Relaxed structures: Pna21 ZnCl2(110) on Pmn21 Cu2CdSiS4(110)

1 cell of ZnCl2(110) on 1 of Cu2CdSiS4(110), with [001] along [001]; the film is strained by +2.8% and +0.7% in the plane and −0.6% along its normal. The learned potential PET-MAD placed the film on the substrate, for up to three pairs of terminations. DFT then relaxed up to 6 Å on each side of the interface, with the rest of the substrate held and the rest of the film rigid, and the same atoms of each slab alone.

The interface (10 Cd, 32 Cl, 20 Cu, 40 S, 10 Si and 16 Zn atoms), relaxed in r2SCAN+rVV10:
128
Lattice="6.2235 0 0 0 9.9296 0 0 0 57.6" pbc="T T F"
S 3.618 6.314 7.022
S 0.896 8.89 7.515
Cd 5.972 6.706 7.654
Cu 3 8.234 7.981
S 3.854 3.045 8.132
Si 3.15 4.959 8.615
S 0.994 4.838 8.733
Cu 5.929 3.002 8.822
S 4.173 9.624 9.247
Si 0.084 9.465 9.395
S 0.939 1.444 9.786
Cu 3.241 1.719 9.856
S 3.93 5.658 10.52
Cu 6.219 5.879 10.53
Cd 3.143 8.039 10.994
S 0.591 8.066 10.959
Cd 0.011 2.332 11.985
S 3.712 2.282 12.01
Cu 3.109 4.461 12.312
S 0.84 4.693 12.366
Cu 6.221 8.81 13.039
S 3.952 8.902 13.26
Si 3.154 0.931 13.574
S 1.022 0.811 13.716
S 4.133 5.447 14.104
Si 0.042 5.327 14.246
S 0.84 7.286 14.56
Cu 3.109 7.378 14.781
S 3.952 1.565 15.454
Cu 6.221 1.798 15.508
S 0.595 3.991 15.825
Cd 3.13 3.945 15.879
Cd 0.018 8.098 16.838
S 3.707 8.053 16.892
Cu 3.109 0.317 17.209
S 0.84 0.549 17.262
Cu 6.221 4.666 17.936
S 3.952 4.758 18.156
Si 3.154 6.716 18.471
S 1.022 6.597 18.612
S 4.133 1.303 19.001
Si 0.042 1.183 19.142
S 0.84 3.142 19.457
Cu 3.109 3.233 19.677
S 3.952 7.35 20.351
Cu 6.221 7.583 20.404
S 0.595 9.776 20.721
Cd 3.13 9.73 20.775
Cd 0.018 3.954 21.734
S 3.707 3.908 21.788
Cu 3.109 6.102 22.105
S 0.84 6.334 22.159
Cu 6.221 0.522 22.832
S 3.952 0.613 23.053
Si 3.154 2.572 23.367
S 1.022 2.452 23.509
S 4.133 7.088 23.897
Si 0.042 6.968 24.039
S 0.84 8.927 24.353
Cu 3.109 9.019 24.574
S 3.952 3.206 25.247
Cu 6.221 3.439 25.301
S 0.594 5.631 25.62
Cd 3.115 5.577 25.645
Cd 0.04 9.766 26.623
S 3.724 9.705 26.679
Cu 3.117 1.958 27.009
S 0.852 2.232 27.074
Cu 0.03 6.245 27.757
S 3.975 6.385 27.89
Si 3.197 8.326 28.246
S 1.053 8.21 28.371
S 4.134 3.029 28.76
Si 0.053 3.049 28.892
Cu 2.977 4.903 29.289
S 0.761 4.904 29.449
Cu 6.083 9.444 29.768
Cd 3.141 1.242 30.126
S 3.969 8.854 30.165
S 0.646 1.553 30.401
Cl 3.92 5.01 31.553
Cl 0.787 9.058 32.501
Zn 0.04 1.332 32.6
Cl 3.95 1.402 32.819
Zn 3.02 5.715 33.415
Cl 0.737 5.638 33.494
Zn 6.082 7.639 34.02
Cl 3.832 7.769 34.052
Cl 0.78 2.259 34.512
Zn 3.049 2.275 34.787
Cl 3.761 4.35 35.173
Cl 0.651 8.499 35.987
Cl 3.731 0.803 36.369
Cl 0.645 5.041 37.196
Cl 3.81 7.09 37.635
Zn 6.09 7.144 37.604
Cl 0.702 1.544 38.342
Zn 2.981 1.489 38.416
Zn 6.096 3.617 38.786
Cl 3.817 3.558 38.861
Cl 0.7 7.941 39.564
Zn 2.98 7.885 39.597
Cl 3.755 0.061 40.004
Cl 0.653 4.36 40.793
Cl 3.764 6.532 41.243
Cl 0.645 0.902 42.029
Zn 6.09 3.004 42.437
Cl 3.81 2.951 42.468
Cl 0.702 7.334 43.175
Zn 2.981 7.279 43.249
Zn 6.096 9.407 43.619
Cl 3.817 9.348 43.694
Zn 2.98 3.746 44.43
Cl 0.7 3.802 44.397
Cl 3.755 5.851 44.837
Cl 0.563 0.274 45.641
Cl 3.766 2.457 46.139
Cl 0.595 6.693 46.81
Zn 6.055 8.741 47.221
Cl 3.753 8.613 47.328
Cl 0.866 3.371 48.111
Zn 3.133 3.419 48.131
Zn 2.742 0.066 48.708
Cl 4.046 5.337 48.741
Zn 0.152 5.468 48.77
Cl 0.607 9.705 49.16
Cl 3.783 1.747 49.65
Cl 0.932 6.365 50.548

The strained slab of Pna21 ZnCl2(110) alone (32 Cl and 16 Zn atoms), relaxed in r2SCAN+rVV10:
48
Lattice="6.2235 0 0 0 9.9296 0 0 0 33.6" pbc="T T F"
Cl 4.091 4.484 7.276
Cl 0.7 9.132 8.155
Cl 3.745 1.159 8.656
Zn 3.304 5.402 9.039
Zn 5.885 0.884 9.105
Cl 0.973 5.539 9.059
Zn 0.062 7.456 9.673
Cl 4.018 7.5 9.696
Cl 0.673 2.261 10.486
Zn 2.975 2.135 10.586
Cl 3.731 4.182 11.007
Cl 0.684 8.415 11.67
Cl 3.702 0.675 12.174
Cl 0.672 5.028 12.973
Cl 3.837 7.077 13.412
Zn 6.117 7.13 13.381
Cl 0.729 1.531 14.118
Zn 3.008 1.475 14.192
Cl 3.844 3.545 14.638
Zn 6.123 3.604 14.563
Cl 0.727 7.928 15.34
Zn 3.006 7.872 15.373
Cl 3.781 0.047 15.78
Cl 0.68 4.347 16.57
Cl 3.791 6.519 17.019
Cl 0.672 0.889 17.806
Cl 3.837 2.937 18.245
Zn 6.117 2.991 18.214
Cl 0.729 7.321 18.951
Zn 3.008 7.266 19.025
Zn 6.123 9.394 19.396
Cl 3.844 9.335 19.471
Zn 3.006 3.732 20.206
Cl 0.727 3.789 20.173
Cl 3.781 5.838 20.613
Cl 0.59 0.26 21.417
Cl 3.792 2.444 21.915
Cl 0.622 6.68 22.587
Zn 6.082 8.727 22.998
Cl 3.78 8.6 23.104
Cl 0.893 3.358 23.888
Zn 3.16 3.406 23.908
Zn 2.769 0.052 24.484
Cl 4.073 5.324 24.518
Zn 0.179 5.455 24.546
Cl 0.634 9.692 24.937
Cl 3.81 1.733 25.426
Cl 0.959 6.352 26.324

The interface (10 Cd, 32 Cl, 20 Cu, 40 S, 10 Si and 16 Zn atoms), relaxed in r2SCAN+rVV10:
128
Lattice="6.2235 0 0 0 9.9296 0 0 0 57.6" pbc="T T F"
S 3.618 6.314 6.849
S 0.896 8.89 7.342
Cd 5.972 6.706 7.481
Cu 3 8.234 7.808
S 3.854 3.045 7.959
Si 3.15 4.959 8.442
Cu 5.929 3.002 8.649
S 0.994 4.838 8.56
S 4.173 9.624 9.074
Si 0.084 9.465 9.222
S 0.939 1.444 9.613
Cu 3.241 1.719 9.683
S 3.93 5.658 10.347
Cu 6.219 5.879 10.357
Cd 3.143 8.039 10.821
S 0.591 8.066 10.786
Cd 0.011 2.332 11.812
S 3.712 2.282 11.837
Cu 3.109 4.461 12.139
S 0.84 4.693 12.193
Cu 6.221 8.81 12.866
S 3.952 8.902 13.086
Si 3.154 0.931 13.401
S 1.022 0.811 13.543
S 4.133 5.447 13.931
Si 0.042 5.327 14.073
S 0.84 7.286 14.387
Cu 3.109 7.378 14.608
S 3.952 1.565 15.281
Cu 6.221 1.798 15.335
Cd 3.13 3.945 15.706
S 0.595 3.991 15.652
Cd 0.018 8.098 16.665
S 3.707 8.053 16.719
Cu 3.109 0.317 17.036
S 0.84 0.549 17.089
Cu 6.221 4.666 17.762
S 3.952 4.758 17.983
Si 3.154 6.716 18.298
S 1.022 6.597 18.439
S 4.133 1.303 18.828
Si 0.042 1.183 18.969
S 0.84 3.142 19.284
Cu 3.109 3.233 19.504
S 3.952 7.35 20.178
Cu 6.221 7.583 20.231
S 0.595 9.776 20.548
Cd 3.13 9.73 20.602
S 3.707 3.908 21.615
Cd 0.018 3.954 21.561
Cu 3.109 6.102 21.932
S 0.84 6.334 21.986
Cu 6.221 0.522 22.659
S 3.952 0.613 22.88
Si 3.154 2.572 23.194
S 1.022 2.452 23.336
S 4.133 7.088 23.724
Si 0.042 6.968 23.866
S 0.84 8.927 24.18
Cu 3.109 9.019 24.401
S 3.952 3.206 25.074
Cu 6.221 3.439 25.128
S 0.608 5.638 25.457
Cd 3.154 5.607 25.543
Cd 0.019 9.748 26.453
S 3.709 9.706 26.457
Cu 3.076 1.923 26.756
S 0.837 2.201 26.942
Cu 0.04 6.288 27.584
S 3.992 6.496 27.803
Si 3.168 8.456 28.111
S 1.032 8.252 28.263
S 4.123 2.946 28.483
Si 0.016 3.009 28.762
Cu 2.919 4.815 28.799
S 0.759 4.885 29.244
Cu 6.09 9.573 29.576
S 3.937 9.177 29.942
Cd 3.101 1.607 30.36
S 0.554 1.597 30.451
Cl 3.792 4.026 31.498
Cl 3.861 7.311 32.632
Zn 6.129 1.439 32.694
Cl 0.579 5.654 32.805
Zn 2.791 5.324 32.998
Cl 3.818 1.097 33.065
Cl 0.696 9.241 33.22
Zn 2.893 9.003 33.731
Cl 0.549 2.606 34.531
Zn 5.859 4.727 34.653
Cl 3.632 4.573 34.974
Cl 3.418 8.419 35.863
Cl 0.419 6.058 36.337
Cl 3.432 1.896 37.133
Zn 2.653 9.723 37.541
Cl 0.373 9.777 37.572
Cl 3.488 5.393 38.278
Zn 5.768 5.448 38.352
Zn 2.66 3.32 38.723
Cl 0.38 3.379 38.798
Cl 3.487 8.925 39.5
Zn 5.766 8.982 39.533
Cl 0.318 6.876 39.94
Cl 3.44 2.577 40.73
Cl 0.328 0.405 41.179
Cl 3.432 6.035 41.966
Zn 2.653 3.933 42.374
Cl 0.373 3.986 42.405
Cl 3.488 9.532 43.111
Zn 5.768 9.588 43.185
Cl 0.38 7.519 43.631
Zn 2.66 7.459 43.556
Cl 3.487 3.135 44.333
Zn 5.766 3.191 44.366
Cl 0.318 1.086 44.773
Cl 3.469 6.743 45.551
Cl 0.294 4.543 46.019
Cl 3.505 0.227 46.834
Cl 0.405 8.077 47.149
Zn 2.643 8.003 47.279
Zn 2.403 1.854 47.783
Zn 5.737 3.957 48.089
Cl 3.434 3.79 48.152
Cl 0.308 1.815 48.464
Cl 3.583 7.335 49.188
Zn 5.885 7.6 49.317
Cl 0.283 5.343 49.64
Cl 0.493 8.97 50.727

The strained slab of Pna21 ZnCl2(110) alone (32 Cl and 16 Zn atoms), relaxed in r2SCAN+rVV10:
48
Lattice="6.2235 0 0 0 9.9296 0 0 0 33.6" pbc="T T F"
Cl 3.628 3.971 7.056
Cl 3.423 7.595 8.132
Zn 2.778 5.354 8.442
Cl 0.478 5.617 8.577
Cl 3.431 1.193 9.321
Cl 0.335 9.136 9.632
Zn 2.64 8.979 9.672
Zn 5.525 1.139 9.978
Zn 5.756 4.924 10.47
Cl 3.523 4.861 10.618
Cl 0.405 2.771 10.915
Cl 3.424 8.391 11.74
Cl 0.366 6.187 12.2
Cl 3.446 1.919 12.978
Zn 2.667 9.746 13.386
Cl 0.387 9.8 13.416
Cl 3.502 5.416 14.123
Zn 5.782 5.471 14.197
Zn 2.674 3.343 14.568
Cl 0.395 3.402 14.643
Cl 3.501 8.948 15.345
Zn 5.78 9.005 15.378
Cl 0.332 6.9 15.785
Cl 3.454 2.6 16.575
Cl 0.342 0.428 17.024
Cl 3.446 6.058 17.811
Cl 0.387 4.01 18.25
Zn 2.667 3.956 18.219
Cl 3.502 9.556 18.956
Zn 5.782 9.611 19.03
Zn 2.674 7.483 19.401
Cl 0.395 7.542 19.476
Cl 3.501 3.158 20.178
Zn 5.78 3.215 20.211
Cl 0.332 1.109 20.618
Cl 3.483 6.766 21.396
Cl 0.308 4.566 21.864
Cl 3.52 0.25 22.679
Cl 0.42 8.1 22.994
Zn 2.657 8.026 23.124
Zn 2.417 1.878 23.628
Zn 5.751 3.98 23.934
Cl 3.448 3.814 23.997
Cl 0.322 1.838 24.309
Cl 3.597 7.358 25.032
Zn 5.899 7.623 25.162
Cl 0.297 5.366 25.485
Cl 0.507 8.993 26.572
